Relaxed point defects in Ca2Ti3O8 (C2/m)

Each is one defect in a periodic cell, named by the atoms that it adds and removes. Nearby atoms may have rearranged, and its site needn't be the most stable one. Unless it was free, the lattice is the bulk crystal's, which may come from another functional.

Ti in place of one O atom (Ca12O47Ti19, charge +4), loosely relaxed in r2SCAN:
78
Lattice="3.5383 0 -9.4589 5.5668 9.1047 -0.0005 5.5668 -9.1047 -0.0005" pbc="T T T"
O 7.791 -1.753 -8.958
O 13.359 -1.327 -8.956
O 13.305 1.343 -9.003
O 7.743 1.69 -8.983
O 7.741 4.385 -8.965
O 7.763 -4.431 -8.928
Ca 5.746 -3.053 -8.653
Ca 11.305 -0.016 -8.669
Ca 5.75 3.026 -8.667
O 9.423 3.03 -7.57
O 9.517 -3.125 -7.516
O 3.941 0.074 -7.529
Ti 8.271 -7.559 -7.269
O 9.452 -6.096 -7.278
O 9.442 -0.018 -7.302
O 9.444 6.075 -7.271
Ti 8.311 -4.584 -7.174
Ti 8.153 1.395 -7.154
Ti 8.224 -1.435 -7.114
Ti 8.108 4.663 -7.125
Ti 8.255 7.488 -7.1
O 6.959 -0.073 -6.934
O 6.958 6.149 -6.864
O 6.903 3.04 -6.666
O 6.971 -6.116 -6.632
O 7 -3.089 -6.633
O 12.578 0.088 -6.64
Ca 10.286 3.039 -5.612
Ca 5.226 -0.049 -5.501
Ca 10.71 -3.054 -5.449
O 8.589 1.655 -5.261
O 8.71 -1.769 -5.211
O 3.174 -1.196 -5.223
O 8.583 4.4 -5.244
O 8.585 -4.599 -5.128
Ti 7.228 -6.034 -4.778
Ti 7.303 9.031 -4.759
Ti 7.366 -2.974 -4.711
Ti 7.287 3.02 -4.744
O 11.674 1.562 -4.364
O 6.026 -4.553 -4.29
O 5.986 -1.779 -4.235
O 11.507 -1.262 -4.233
O 6.001 1.654 -4.213
O 6.009 4.373 -4.203
Ca 3.967 -3.032 -4.009
Ca 9.526 0.022 -3.983
Ca 4.262 3.012 -3.82
O 7.721 -6.086 -2.806
O 7.701 -3.085 -2.815
O 2.148 0.072 -2.839
O 7.738 3.018 -2.819
O 7.727 -0.052 -2.566
O 7.72 6.11 -2.607
Ti 6.47 -1.421 -2.355
Ti 6.462 7.477 -2.378
Ti 6.491 -7.543 -2.264
Ti 6.402 -4.629 -2.287
Ti 6.523 1.408 -2.322
Ti 6.527 4.65 -2.336
O 5.246 -0.027 -2.155
O 5.246 6.08 -2.165
O 5.253 -6.097 -2.116
O 5.164 -3.115 -1.925
O 10.764 0.057 -1.942
O 5.235 3.029 -1.89
Ca 8.939 -3.039 -0.802
Ca 3.386 -0.031 -0.788
Ca 8.92 3.036 -0.818
O 6.925 -4.415 -0.512
O 6.9 -1.737 -0.493
O 1.348 -1.333 -0.505
O 1.378 1.345 -0.503
O 6.923 1.688 -0.486
O 6.93 4.378 -0.494
Ti 5.578 -3.033 -0.034
Ti 5.568 3.04 -0.002
Ti 5.573 9.032 -0.049

Ti in place of one O atom (Ca12O47Ti19, charge +6), loosely relaxed in r2SCAN:
78
Lattice="3.5383 0 -9.4589 5.5668 9.1047 -0.0005 5.5668 -9.1047 -0.0005" pbc="T T T"
O 7.734 -4.208 -9.011
O 13.37 -1.361 -8.957
O 13.185 1.35 -8.969
O 7.771 4.268 -8.96
O 7.29 1.392 -8.847
Ca 11.211 -0.059 -8.66
Ca 5.669 -3.198 -8.615
Ti 5.802 0.124 -8.581
Ca 5.72 3.162 -8.586
O 4.093 0.067 -7.656
O 9.413 -2.892 -7.621
O 9.384 2.827 -7.58
O 9.387 -6.046 -7.373
O 9.349 -0.055 -7.36
O 9.432 5.989 -7.288
Ti 8.175 -4.594 -7.144
Ti 8.214 1.384 -7.092
Ti 8.183 4.549 -7.082
Ti 8.201 7.368 -7.081
Ti 8.153 -7.403 -7.033
O 6.801 -0.243 -6.976
O 6.925 -6.021 -6.918
Ti 8.294 -1.542 -6.858
O 6.961 6.015 -6.917
O 6.967 -3.014 -6.674
O 12.556 -0.024 -6.688
O 6.895 3.012 -6.621
Ca 10.735 -3.068 -5.511
Ca 10.637 2.929 -5.538
O 8.73 -4.354 -5.344
O 3.12 -1.37 -5.261
Ca 5.097 -0.056 -5.323
O 8.576 1.553 -5.251
O 8.702 4.262 -5.266
O 8.741 -1.733 -5.16
O 3.081 1.348 -5.248
Ti 7.349 9.049 -4.814
Ti 7.324 -3.172 -4.677
Ti 7.322 2.96 -4.74
O 6.054 -4.511 -4.272
O 6.054 -1.812 -4.24
O 11.658 -1.433 -4.177
O 11.501 1.257 -4.248
O 5.986 1.699 -4.209
O 6.021 4.384 -4.198
Ca 4.037 3.111 -4.087
Ca 4.036 -3.134 -4.022
Ca 9.566 -0.067 -3.908
O 2.15 0 -2.863
O 7.808 -3.221 -2.849
O 7.734 2.979 -2.796
O 7.74 -6.25 -2.589
O 7.807 6.012 -2.582
Ti 6.343 -7.572 -2.464
O 7.767 -0.083 -2.529
Ti 6.543 -4.769 -2.448
Ti 6.442 -1.455 -2.39
Ti 6.623 1.386 -2.379
Ti 6.51 4.681 -2.427
Ti 6.668 7.488 -2.415
O 5.276 -0.067 -2.288
O 5.229 -6.125 -2.162
O 5.255 -3.148 -1.958
O 5.391 6.124 -2
O 10.843 -0.091 -1.894
O 5.108 2.92 -1.897
Ca 3.583 1.137 -1.609
Ca 9.008 -3.072 -0.81
Ca 8.948 3.113 -0.796
O 7.004 -4.443 -0.548
O 6.873 -1.749 -0.514
O 6.846 1.632 -0.497
O 6.925 4.306 -0.506
O 1.324 1.29 -0.38
O 2.019 -1.212 -0.283
Ti 5.752 -3.216 -0.144
Ti 5.658 3.088 -0.08
Ti 10.809 0.109 -0.035

Ti in place of one O atom (Ca12O47Ti19, charge +3, atomic moments summing to 0.9 μB), loosely relaxed in r2SCAN:
78
Lattice="3.5383 0 -9.4589 5.5668 9.1047 -0.0005 5.5668 -9.1047 -0.0005" pbc="T T T"
O 7.791 -1.743 -8.965
O 13.358 -1.348 -8.951
O 13.287 1.318 -8.989
O 7.742 1.692 -8.986
O 7.746 4.385 -8.964
O 7.766 -4.421 -8.949
Ca 5.742 -3.039 -8.668
Ca 11.312 -0.022 -8.674
Ca 5.747 3.028 -8.666
O 9.432 3.02 -7.575
O 9.506 -3.115 -7.523
O 3.925 0.052 -7.518
O 9.455 -6.101 -7.28
O 9.445 -0.016 -7.314
O 9.452 6.072 -7.269
Ti 8.231 -7.512 -7.207
Ti 8.262 -4.597 -7.172
Ti 8.224 -1.427 -7.125
Ti 8.164 1.403 -7.15
Ti 8.138 4.675 -7.12
Ti 8.239 7.497 -7.087
O 6.959 -0.059 -6.933
O 6.957 6.123 -6.856
O 6.963 -6.078 -6.71
O 6.993 -3.079 -6.651
O 6.913 3.028 -6.665
O 12.543 0.011 -6.648
Ca 10.383 3.039 -5.615
Ca 10.696 -3.053 -5.452
Ca 5.201 -0.031 -5.51
O 8.614 1.662 -5.265
O 8.699 -1.758 -5.222
O 3.171 -1.206 -5.214
O 8.608 4.388 -5.248
O 8.598 -4.565 -5.144
Ti 12.877 -0.044 -4.765
Ti 7.306 -6.08 -4.743
Ti 7.357 -2.976 -4.716
Ti 7.314 3.018 -4.749
O 6.026 -4.539 -4.293
O 11.634 1.519 -4.313
O 5.983 -1.766 -4.242
O 11.495 -1.272 -4.226
O 6.014 1.656 -4.22
O 6.031 4.38 -4.212
Ca 3.981 -3.041 -4.02
Ca 9.541 0.026 -3.989
Ca 4.269 3.026 -3.836
O 7.713 -6.092 -2.766
O 7.705 -3.062 -2.823
O 2.145 0.05 -2.822
O 7.744 3.014 -2.815
O 7.727 -0.046 -2.574
O 7.728 6.107 -2.609
Ti 6.461 -1.42 -2.359
Ti 6.46 7.482 -2.385
Ti 6.459 -7.56 -2.267
Ti 6.398 -4.645 -2.308
Ti 6.523 1.404 -2.33
Ti 6.531 4.658 -2.342
O 5.239 -0.021 -2.153
O 5.245 6.069 -2.161
O 5.236 -6.086 -2.105
O 5.178 -3.096 -1.93
O 10.755 0.048 -1.931
O 5.236 3.034 -1.89
Ca 8.938 -3.042 -0.806
Ca 3.372 -0.03 -0.786
Ca 8.913 3.02 -0.795
O 6.928 -4.402 -0.513
O 6.905 -1.73 -0.501
O 1.334 -1.33 -0.508
O 1.367 1.344 -0.495
O 6.917 1.683 -0.491
O 6.933 4.375 -0.497
Ti 5.593 -3.037 -0.023
Ti 5.563 3.041 -0.004
Ti 5.557 9.052 -0.001

Ti in place of one O atom (Ca12O47Ti19, charge +5, atomic moments summing to 0.6 μB), loosely relaxed in r2SCAN:
78
Lattice="3.5383 0 -9.4589 5.5668 9.1047 -0.0005 5.5668 -9.1047 -0.0005" pbc="T T T"
Ti 9.11 3.049 -9.453
O 7.782 -1.756 -8.96
O 13.363 -1.31 -8.955
O 13.306 1.371 -9.028
O 7.746 1.692 -8.986
O 7.748 4.389 -8.956
O 7.759 -4.443 -8.922
Ca 11.291 -0.018 -8.682
Ca 5.748 3.014 -8.657
Ca 5.745 -3.065 -8.64
O 9.428 3.024 -7.57
O 9.514 -3.13 -7.518
O 3.928 0.102 -7.537
Ti 8.226 -7.551 -7.319
O 9.444 -6.11 -7.263
O 9.441 -0.018 -7.309
O 9.453 6.092 -7.26
Ti 8.303 -4.593 -7.179
Ti 8.15 1.395 -7.164
Ti 8.225 -1.427 -7.119
Ti 8.121 4.665 -7.117
Ti 8.261 7.487 -7.098
O 6.956 -0.077 -6.949
O 6.966 6.158 -6.858
O 6.908 3.042 -6.669
O 6.987 -6.116 -6.602
O 7.008 -3.089 -6.628
O 12.59 0.137 -6.629
Ca 10.303 2.978 -5.617
Ca 10.705 -3.081 -5.469
Ca 5.231 -0.048 -5.513
O 8.578 1.631 -5.259
O 8.716 -1.759 -5.214
O 3.162 -1.173 -5.223
O 8.601 4.378 -5.249
O 8.592 -4.58 -5.11
Ti 7.288 3.008 -4.755
Ti 7.223 -5.931 -4.738
Ti 7.371 -2.937 -4.716
Ti 12.808 -0.121 -4.729
O 11.747 1.553 -4.374
O 6.018 -4.555 -4.31
O 11.5 -1.294 -4.251
O 5.982 -1.774 -4.232
O 5.986 1.655 -4.218
O 6.027 4.379 -4.208
Ca 3.962 -3.033 -4.032
Ca 9.499 0.009 -3.96
Ca 4.278 3.04 -3.813
O 2.15 0.047 -2.86
O 7.724 -6.066 -2.82
O 7.683 -3.091 -2.812
O 7.732 3.012 -2.823
O 7.719 -0.056 -2.555
O 7.732 6.103 -2.604
Ti 6.472 7.438 -2.354
Ti 6.486 -7.54 -2.278
Ti 6.459 -1.411 -2.347
Ti 6.51 1.408 -2.319
Ti 6.535 4.631 -2.341
Ti 6.402 -4.612 -2.246
O 5.236 -0.028 -2.151
O 5.247 6.076 -2.161
O 5.26 -6.106 -2.134
O 5.162 -3.132 -1.919
O 10.781 0.05 -1.944
O 5.242 3.036 -1.884
Ca 8.943 -3.037 -0.792
Ca 3.391 -0.032 -0.788
Ca 8.918 3.052 -0.845
O 6.92 -4.421 -0.5
O 6.891 -1.744 -0.489
O 1.347 -1.345 -0.502
O 1.389 1.34 -0.522
O 6.92 1.69 -0.492
O 6.936 4.378 -0.5
Ti 5.567 -3.016 -0.011
Ti 5.592 9.026 -0.048

Ti in place of one Ca atom (Ca11O48Ti19, charge +2), loosely relaxed in r2SCAN:
78
Lattice="3.5383 0 -9.4589 5.5668 9.1047 -0.0005 5.5668 -9.1047 -0.0005" pbc="T T T"
Ti 9.063 3.019 -9.454
Ti 9.063 -3.021 -9.449
O 7.744 -4.38 -8.964
O 7.744 4.384 -8.964
O 7.704 -1.684 -8.921
O 13.386 -1.33 -8.942
O 13.384 1.333 -8.944
O 7.702 1.687 -8.921
Ca 5.737 -3.054 -8.725
Ca 5.736 3.057 -8.725
Ca 11.319 0.002 -8.596
O 9.455 -2.978 -7.533
O 4.06 0.004 -7.517
O 9.454 2.984 -7.533
O 9.482 -6.015 -7.319
O 9.329 0.003 -7.301
O 9.485 6.02 -7.321
Ti 8.344 -7.532 -7.097
Ti 8.179 -4.679 -7.115
Ti 8.162 -1.463 -7.076
Ti 8.163 1.47 -7.076
Ti 8.184 4.685 -7.12
Ti 8.342 7.535 -7.096
O 7.031 -6.127 -6.832
O 7.032 6.129 -6.83
O 6.914 -3.046 -6.647
O 6.777 0.002 -6.636
O 12.613 -0.001 -6.642
O 6.914 3.05 -6.646
Ca 10.69 -3.055 -5.505
Ca 10.69 3.059 -5.505
Ti 5.244 -0.004 -5.412
O 3.375 -1.23 -5.277
O 3.372 1.235 -5.278
O 8.644 -4.369 -5.212
O 8.673 -1.707 -5.218
O 8.672 1.711 -5.217
O 8.646 4.373 -5.212
Ti 7.378 -3.066 -4.764
Ti 7.381 3.075 -4.765
Ti 1.821 0.001 -4.716
O 5.897 -1.427 -4.385
O 5.892 1.423 -4.385
O 11.665 -1.346 -4.287
O 11.664 1.348 -4.287
O 5.936 -4.278 -4.238
O 5.936 4.28 -4.238
Ca 3.982 -2.976 -3.98
Ca 9.567 0.001 -3.976
Ca 3.981 2.979 -3.98
O 7.652 -2.944 -2.84
O 2.201 0.002 -2.826
O 7.649 2.947 -2.84
O 7.668 -6.005 -2.614
O 7.691 0.002 -2.579
O 7.669 6.008 -2.612
Ti 6.486 -7.467 -2.386
Ti 6.399 -4.605 -2.382
Ti 6.401 4.609 -2.381
Ti 6.484 7.469 -2.385
Ti 6.449 -1.404 -2.302
Ti 6.448 1.403 -2.308
O 5.201 -6.068 -2.197
O 5.201 6.069 -2.195
O 5.206 -0.001 -2.1
O 5.146 -2.969 -1.923
O 10.759 -0.001 -1.946
O 5.143 2.97 -1.923
Ca 8.909 -3.001 -0.79
Ca 3.336 0.001 -0.777
Ca 8.909 3.003 -0.791
O 6.868 -4.328 -0.522
O 6.893 -1.656 -0.489
O 1.351 -1.348 -0.545
O 1.351 1.352 -0.545
O 6.89 1.659 -0.491
O 6.869 4.33 -0.522
Ti 11.138 0.003 -0.06

Ti in place of one Ca atom (Ca11O48Ti19, charge +3, atomic moments summing to 0.8 μB), loosely relaxed in r2SCAN:
78
Lattice="3.5383 0 -9.4589 5.5668 9.1047 -0.0005 5.5668 -9.1047 -0.0005" pbc="T T T"
Ti 9.061 -3.041 -9.453
Ti 9.061 3.044 -9.456
O 13.366 -1.341 -8.982
O 13.367 1.344 -8.982
O 7.74 -4.401 -8.933
O 7.697 -1.697 -8.914
O 7.696 1.7 -8.915
O 7.74 4.404 -8.933
Ca 5.729 -3.047 -8.695
Ca 5.729 3.05 -8.695
Ca 11.293 0.002 -8.617
O 4.022 0.001 -7.633
O 9.454 -2.983 -7.525
O 9.454 2.986 -7.525
O 9.48 -6.063 -7.268
O 9.335 0.002 -7.302
O 9.48 6.066 -7.268
Ti 8.33 -7.559 -7.192
Ti 8.329 7.561 -7.192
Ti 8.154 -4.7 -7.094
Ti 8.196 -1.485 -7.083
Ti 8.198 1.491 -7.086
Ti 8.155 4.703 -7.094
O 7.034 -6.167 -6.807
O 7.034 6.168 -6.808
O 12.622 0.001 -6.66
O 6.928 -3.084 -6.633
O 6.782 -0.001 -6.62
O 6.928 3.085 -6.633
Ca 10.677 -3.093 -5.505
Ca 10.678 3.096 -5.504
Ti 5.379 0.001 -5.361
O 3.47 -1.062 -5.301
O 3.47 1.064 -5.3
O 8.646 -4.397 -5.187
O 8.678 -1.722 -5.217
O 8.679 1.724 -5.217
O 8.647 4.4 -5.188
Ti 7.401 -3.08 -4.745
Ti 12.805 0.001 -4.719
Ti 7.401 3.081 -4.746
O 5.948 -1.438 -4.343
O 11.627 -1.357 -4.317
O 5.949 1.442 -4.342
O 11.628 1.36 -4.317
O 5.925 -4.259 -4.227
O 5.925 4.263 -4.228
Ca 3.993 -2.93 -3.981
Ca 9.52 0.001 -3.971
Ca 3.993 2.934 -3.981
O 2.179 0.002 -2.861
O 7.652 -2.959 -2.822
O 7.652 2.963 -2.823
O 7.663 -6.013 -2.643
O 7.663 6.018 -2.643
O 7.7 0.002 -2.525
Ti 6.485 -7.456 -2.386
Ti 6.387 -4.607 -2.383
Ti 6.388 4.611 -2.385
Ti 6.485 7.46 -2.386
Ti 6.458 -1.407 -2.285
Ti 6.459 1.409 -2.286
O 5.197 -6.075 -2.207
O 5.197 6.078 -2.207
O 5.213 0.001 -2.099
O 10.761 0.001 -1.982
O 5.134 -2.974 -1.918
O 5.133 2.978 -1.918
Ca 8.9 -3.029 -0.806
Ca 3.346 0.001 -0.779
Ca 8.9 3.032 -0.806
O 1.349 -1.353 -0.563
O 1.349 1.356 -0.564
O 6.854 -4.353 -0.518
O 6.883 -1.681 -0.47
O 6.883 1.685 -0.47
O 6.854 4.356 -0.518
Ti 11.149 0.002 -0.111
